Relaxed surfaces of Rh7Te10 (P-1)

Miller indices refer to the conventional cell with roughly a = 8.8 Å, b = 9.0 Å, c = 10.5 Å, alpha = 76.2°, beta = 74.4°, gamma = 79.0°. A slab's termination, or an adsorbate's site, needn't be the most stable one. Unless it was free, the lattice is the bulk crystal's, which may come from another functional.

A (10-1) slab (28 Rh and 40 Te atoms), relaxed in r2SCAN:
68
Lattice="8.9754 0 0 -4.7786 14.8692 0 0 0 23.5584" pbc="T T F"
Te 7.795 2.376 7.209
Te 1.476 5.148 7.22
Te 4.204 8.211 7.181
Te -2.247 11.253 7.213
Te 0.345 14.269 7.208
Te 2.979 11.87 7.539
Te -3.322 14.84 7.478
Te 4.06 3.035 7.64
Rh 3.052 14.486 7.579
Te 6.663 5.987 7.703
Rh -2.199 8.626 7.704
Te 0.405 8.948 7.711
Rh 0.38 11.572 7.745
Rh 1.453 2.567 7.822
Rh 4.01 5.662 7.992
Rh 5.872 1.44 8.927
Rh -0.425 4.478 9.027
Rh 4.756 10.198 8.956
Rh -1.567 13.25 8.977
Te 2.99 14.729 10.067
Rh 1.399 0.444 10.191
Te -2.432 8.711 10.232
Te 1.379 2.979 10.289
Rh 3.92 3.537 10.345
Te 0.231 11.729 10.263
Rh 2.81 12.116 10.292
Te 3.683 6.092 10.398
Rh 6.295 6.112 10.408
Rh 0.159 9.122 10.386
Te 4.03 0.423 10.497
Te -3.466 12.249 10.495
Te 6.618 3.391 10.571
Te 2.861 9.348 10.61
Te 0.232 6.41 10.707
Te 1.45 0.062 12.851
Te 3.018 11.993 12.948
Te 4.039 3.081 12.987
Rh 4.362 0.359 13.15
Te 6.627 6.048 13.061
Te 0.369 9.092 13.063
Te 6.974 0.38 13.161
Rh 6.737 2.934 13.214
Rh -3.256 12.219 13.172
Te 0.303 3.493 13.269
Rh 3.069 9.225 13.266
Te 5.647 9.612 13.296
Te -0.665 12.63 13.326
Rh 0.282 6.028 13.367
Te 2.889 6.612 13.492
Rh 2.106 1.994 14.531
Rh 4.785 5.032 14.632
Rh -1.53 8.091 14.581
Rh 1.123 11.142 14.602
Rh 6.647 0.81 15.567
Rh 0.229 3.905 15.736
Rh 5.499 9.769 15.814
Te -3.501 12.393 15.847
Te 3.994 0.485 15.856
Te 6.597 3.437 15.919
Rh -0.898 12.715 15.854
Rh 2.827 6.854 15.979
Te 2.9 9.471 16.019
Te 0.225 6.501 16.08
Te 0.206 1.324 16.338
Te 2.862 4.096 16.349
Te -0.85 10.088 16.346
Te 5.533 7.072 16.351
Te 1.674 13.13 16.378

A (10-1) slab with OH added as an adsorbate (1 H, 1 O, 28 Rh and 40 Te atoms), relaxed in r2SCAN with the first 34 atoms held:
70
Lattice="8.9754 0 0 4.1968 14.8692 0 0 0 23.5584" pbc="T T F"
Te 4.204 8.211 5.931
Te 7.795 2.376 5.959
Te 1.476 5.148 5.97
Te 6.728 11.253 5.963
Te 9.321 14.269 5.958
Te 5.653 14.84 6.228
Te 11.954 11.87 6.289
Rh 12.027 14.486 6.329
Te 4.06 3.035 6.39
Te 6.663 5.987 6.453
Rh 6.777 8.626 6.454
Te 9.38 8.948 6.461
Rh 9.355 11.572 6.495
Rh 1.453 2.567 6.572
Rh 4.01 5.662 6.742
Rh 5.872 1.44 7.677
Rh 4.756 10.198 7.706
Rh 7.409 13.25 7.727
Rh 8.551 4.478 7.777
Te 11.965 14.729 8.817
Rh 1.399 0.444 8.941
Te 1.379 2.979 9.039
Te 6.544 8.711 8.982
Te 9.206 11.729 9.013
Rh 11.785 12.116 9.042
Rh 3.92 3.537 9.095
Te 3.683 6.092 9.148
Rh 9.135 9.122 9.136
Te 4.03 0.423 9.247
Rh 6.295 6.112 9.158
Te 5.509 12.249 9.245
Te 6.618 3.391 9.321
Te 2.861 9.348 9.36
Te 9.207 6.41 9.457
Te 1.493 0.043 11.601
Te 4.036 3.081 11.748
Te 12.011 11.998 11.693
Te 6.588 6.019 11.816
Te 9.351 9.064 11.807
Rh 4.307 0.318 11.882
Rh 5.74 12.206 11.914
Te 6.912 0.434 11.952
Rh 6.76 2.999 11.961
Te 9.302 3.501 12.003
Rh 3.082 9.313 12.048
Te 5.663 9.601 12.008
Te 8.329 12.591 12.041
Rh 9.221 6.04 12.131
Te 2.863 6.649 12.319
Rh 2.09 1.989 13.32
Rh 7.454 8.078 13.332
Rh 10.127 11.131 13.324
Rh 4.748 5.024 13.437
Rh 6.649 0.798 14.382
Rh 9.236 3.919 14.476
Rh 5.413 9.656 14.521
Te 3.994 0.435 14.596
Te 5.467 12.313 14.586
Rh 8.072 12.65 14.57
Te 6.608 3.434 14.666
Te 9.181 6.488 14.833
Te 2.835 9.477 14.805
Rh 2.792 6.875 14.869
Te 9.181 1.335 15.115
Te 2.872 3.968 15.096
Te 5.597 7.03 15.103
Te 8.001 10.065 15.111
Te 10.634 13.094 15.11
O 2.881 6.781 16.892
H 2.231 7.366 17.296

A (10-1) slab with O2H added as an adsorbate (1 H, 2 O, 28 Rh and 40 Te atoms), relaxed in r2SCAN with the first 34 atoms held:
71
Lattice="8.9754 0 0 4.1968 14.8692 0 0 0 23.5584" pbc="T T F"
Te 4.204 8.211 5.931
Te 7.795 2.376 5.959
Te 1.476 5.148 5.97
Te 6.728 11.253 5.963
Te 9.321 14.269 5.958
Te 5.653 14.84 6.228
Te 11.954 11.87 6.289
Rh 12.027 14.486 6.329
Te 4.06 3.035 6.39
Te 6.663 5.987 6.453
Rh 6.777 8.626 6.454
Te 9.38 8.948 6.461
Rh 9.355 11.572 6.495
Rh 1.453 2.567 6.572
Rh 4.01 5.662 6.742
Rh 5.872 1.44 7.677
Rh 4.756 10.198 7.706
Rh 7.409 13.25 7.727
Rh 8.551 4.478 7.777
Te 11.965 14.729 8.817
Rh 1.399 0.444 8.941
Te 1.379 2.979 9.039
Te 6.544 8.711 8.982
Te 9.206 11.729 9.013
Rh 11.785 12.116 9.042
Rh 3.92 3.537 9.095
Te 3.683 6.092 9.148
Rh 9.135 9.122 9.136
Te 4.03 0.423 9.247
Rh 6.295 6.112 9.158
Te 5.509 12.249 9.245
Te 6.618 3.391 9.321
Te 2.861 9.348 9.36
Te 9.207 6.41 9.457
Te 1.487 0.047 11.599
Te 4.034 3.082 11.746
Te 12.011 11.998 11.692
Te 6.597 6.023 11.813
Te 9.354 9.066 11.807
Rh 4.317 0.325 11.885
Te 6.925 0.423 11.939
Rh 5.74 12.209 11.913
Rh 6.756 2.985 11.96
Te 9.296 3.504 12.004
Te 5.664 9.604 12.002
Te 8.329 12.597 12.04
Rh 9.228 6.044 12.132
Rh 3.083 9.311 12.053
Te 2.878 6.646 12.317
Rh 2.092 1.991 13.308
Rh 7.454 8.085 13.325
Rh 10.124 11.133 13.322
Rh 4.758 5.02 13.435
Rh 6.649 0.801 14.364
Rh 9.235 3.922 14.473
Rh 5.413 9.665 14.512
Te 3.994 0.439 14.597
Te 5.467 12.32 14.586
Rh 8.073 12.653 14.568
Te 6.608 3.433 14.668
Te 9.187 6.495 14.831
Te 2.832 9.489 14.807
Rh 2.807 6.884 14.889
Te 9.181 1.336 15.107
Te 2.878 3.971 15.089
Te 5.597 7.028 15.092
Te 7.997 10.07 15.111
Te 10.632 13.101 15.108
O 2.627 7.044 16.903
O 3.494 6.115 17.58
H 4.093 6.719 18.04
